Relaxed structures from a DFT study of S on Si's site next to interstitial O in Si (Fd-3m)

They can include metastable forms, forms that only their symmetry keeps from distorting, and reference structures, such as a clean host or a free molecule. Many lattices were held, and may come from another functional. Learned potentials proposed many of the starting structures, and made any amorphous part.

A supercell with the defect (1 O, 1 S and 215 Si atoms, charge +1, net moment 1 μB), relaxed in HSE06:
217
Lattice="16.3327 0 0 0 0 16.3327 0 -16.3327 0" pbc="T T T"
Si 0.676 -15.655 0.676
Si 6.116 -15.655 0.681
Si 11.559 -15.648 0.692
Si 3.401 -12.941 0.681
Si 8.84 -12.926 0.682
Si 14.287 -12.929 0.682
Si 0.684 -10.212 0.685
Si 6.125 -10.21 0.68
Si 11.569 -10.202 0.683
Si 3.409 -7.491 0.674
Si 8.853 -7.485 0.682
Si 14.296 -7.498 0.698
Si 0.686 -4.769 0.684
Si 6.135 -4.768 0.677
Si 11.577 -4.761 0.672
Si 3.421 -2.046 0.697
Si 8.846 -2.043 0.681
Si 14.291 -2.041 0.685
Si 4.759 -14.297 2.046
Si 10.199 -14.284 2.047
Si 15.65 -14.292 2.039
Si 2.042 -11.579 2.041
Si 7.483 -11.568 2.044
Si 12.926 -11.565 2.045
Si 4.766 -8.85 2.04
Si 15.653 -8.87 2.042
Si 10.211 -8.844 2.046
Si 2.048 -6.135 2.036
Si 7.493 -6.126 2.042
Si 12.934 -6.122 2.039
Si 4.785 -3.409 2.044
Si 10.216 -3.4 2.035
Si 15.656 -3.407 2.04
Si 2.042 -0.685 2.038
Si 7.486 -0.679 2.036
Si 12.928 -0.679 2.042
Si 3.394 -15.657 3.406
Si 8.839 -15.65 3.402
Si 14.291 -15.651 3.4
Si 0.678 -12.935 3.404
Si 6.122 -12.934 3.401
Si 11.564 -12.924 3.404
Si 3.408 -10.22 3.396
Si 8.847 -10.206 3.402
Si 14.289 -10.209 3.415
Si 0.691 -7.518 3.38
Si 6.131 -7.491 3.398
Si 11.575 -7.479 3.403
Si 3.42 -4.776 3.389
Si 8.862 -4.764 3.397
Si 14.294 -4.764 3.4
Si 0.685 -2.046 3.398
Si 6.141 -2.046 3.399
Si 11.571 -2.041 3.402
Si 15.653 -6.171 4.717
Si 2.057 -3.417 4.739
Si 4.773 -0.687 4.748
Si 2.033 -14.296 4.772
Si 7.478 -14.292 4.765
Si 12.93 -14.287 4.758
Si 4.763 -11.577 4.763
Si 10.206 -11.564 4.765
Si 15.651 -11.574 4.767
Si 2.048 -8.865 4.756
Si 7.49 -8.847 4.764
Si 12.932 -8.831 4.774
Si 4.774 -6.133 4.759
Si 10.218 -6.12 4.767
Si 7.503 -3.405 4.756
Si 12.936 -3.397 4.764
Si 10.205 -0.678 4.756
Si 15.657 -0.68 4.753
Si 0.717 -4.852 6.038
Si 0.673 -15.665 6.133
Si 6.11 -15.651 6.124
Si 11.565 -15.647 6.111
Si 3.396 -12.932 6.126
Si 8.842 -12.929 6.12
Si 14.287 -12.931 6.126
Si 0.68 -10.211 6.124
Si 6.13 -10.217 6.119
Si 11.568 -10.198 6.122
Si 3.421 -7.512 6.111
Si 8.856 -7.484 6.12
Si 14.295 -7.466 6.141
Si 6.147 -4.773 6.111
Si 11.577 -4.752 6.13
Si 3.427 -2.065 6.098
Si 8.846 -2.034 6.121
Si 14.313 -2.045 6.118
Si 15.697 -3.501 7.359
Si 4.748 -14.293 7.492
Si 10.204 -14.287 7.48
Si 15.651 -14.284 7.494
Si 2.039 -11.571 7.488
Si 7.486 -11.57 7.486
Si 12.928 -11.556 7.481
Si 4.776 -8.863 7.484
Si 10.215 -8.835 7.487
Si 15.655 -8.845 7.484
Si 2.064 -6.158 7.467
Si 7.499 -6.13 7.484
Si 12.939 -6.083 7.519
Si 4.79 -3.418 7.469
Si 10.201 -3.4 7.48
Si 2.074 -0.698 7.453
Si 7.475 -0.678 7.477
Si 12.929 -0.676 7.468
Si 0.867 -2.303 8.664
Si 8.821 -15.634 8.833
Si 14.167 -15.545 8.833
Si 6.112 -12.925 8.844
Si 11.524 -12.878 8.834
Si 3.401 -10.21 8.846
Si 8.844 -10.195 8.841
Si 14.288 -10.199 8.846
Si 0.689 -7.49 8.84
Si 6.154 -7.511 8.839
Si 3.49 -4.848 8.812
Si 8.849 -4.757 8.848
Si 6.125 -2.044 8.842
Si 11.531 -1.988 8.825
Si 3.388 -15.665 8.854
Si 0.669 -12.922 8.853
Si 11.579 -7.471 8.851
Si 14.348 -4.71 8.87
O 16.101 -1.666 9.707
Si 1.998 -14.313 10.21
Si 7.47 -14.28 10.207
Si 12.859 -14.2 10.223
Si 4.75 -11.575 10.21
Si 15.646 -11.555 10.21
Si 10.185 -11.54 10.214
Si 2.046 -8.849 10.209
Si 7.502 -8.848 10.212
Si 12.931 -8.837 10.209
Si 4.811 -6.174 10.21
Si 10.229 -6.098 10.206
Si 15.668 -6.127 10.211
Si 2.167 -3.509 10.173
Si 7.482 -3.403 10.206
Si 12.878 -3.343 10.169
Si 4.766 -0.682 10.204
Si 10.166 -0.656 10.204
Si 15.363 -0.426 10.403
Si 11.485 -15.578 11.547
Si 0.747 -4.804 11.54
Si 3.406 -2.05 11.549
Si 6.118 -15.649 11.567
Si 3.381 -12.947 11.568
Si 8.819 -12.905 11.566
Si 14.272 -12.89 11.579
Si 0.68 -10.203 11.571
Si 6.124 -10.211 11.567
Si 11.56 -10.189 11.57
Si 3.427 -7.511 11.57
Si 8.859 -7.466 11.571
Si 14.298 -7.483 11.568
Si 6.125 -4.765 11.568
Si 11.591 -4.731 11.595
Si 8.83 -2.034 11.569
S 14.013 -1.834 11.582
Si 0.628 -15.596 11.676
Si 4.754 -14.295 12.929
Si 10.159 -14.249 12.949
Si 2.037 -11.568 12.93
Si 7.472 -11.56 12.938
Si 12.914 -11.541 12.943
Si 4.776 -8.861 12.936
Si 10.206 -8.834 12.935
Si 15.655 -8.843 12.933
Si 2.071 -6.151 12.934
Si 7.485 -6.121 12.93
Si 12.945 -6.122 12.932
Si 4.761 -3.402 12.929
Si 10.19 -3.392 12.931
Si 2.029 -0.7 12.923
Si 7.474 -0.675 12.933
Si 15.619 -14.215 12.987
Si 12.772 -0.565 12.976
Si 15.841 -3.574 13.072
Si 3.394 -15.662 14.281
Si 8.828 -15.645 14.298
Si 14.288 -15.645 14.297
Si 0.681 -12.896 14.326
Si 6.115 -12.932 14.291
Si 11.558 -12.915 14.295
Si 3.404 -10.214 14.292
Si 8.845 -10.202 14.292
Si 14.288 -10.193 14.299
Si 0.686 -7.488 14.292
Si 6.129 -7.487 14.291
Si 11.571 -7.478 14.292
Si 3.407 -4.766 14.292
Si 8.844 -4.765 14.294
Si 14.305 -4.791 14.312
Si 11.541 -2.054 14.312
Si 0.712 -2.046 14.326
Si 6.121 -2.043 14.291
Si 2.039 -14.297 15.648
Si 7.486 -3.4 15.65
Si 12.946 -3.4 15.647
Si 7.473 -14.287 15.66
Si 12.909 -14.289 15.658
Si 4.759 -11.574 15.657
Si 10.201 -11.56 15.66
Si 15.643 -11.551 15.669
Si 2.043 -8.853 15.652
Si 7.488 -8.845 15.656
Si 12.929 -8.837 15.659
Si 4.77 -6.126 15.651
Si 10.211 -6.121 15.651
Si 15.661 -6.144 15.671
Si 2.065 -3.411 15.675
Si 4.758 -0.684 15.651
Si 10.195 -0.665 15.661
Si 15.647 -0.689 15.65
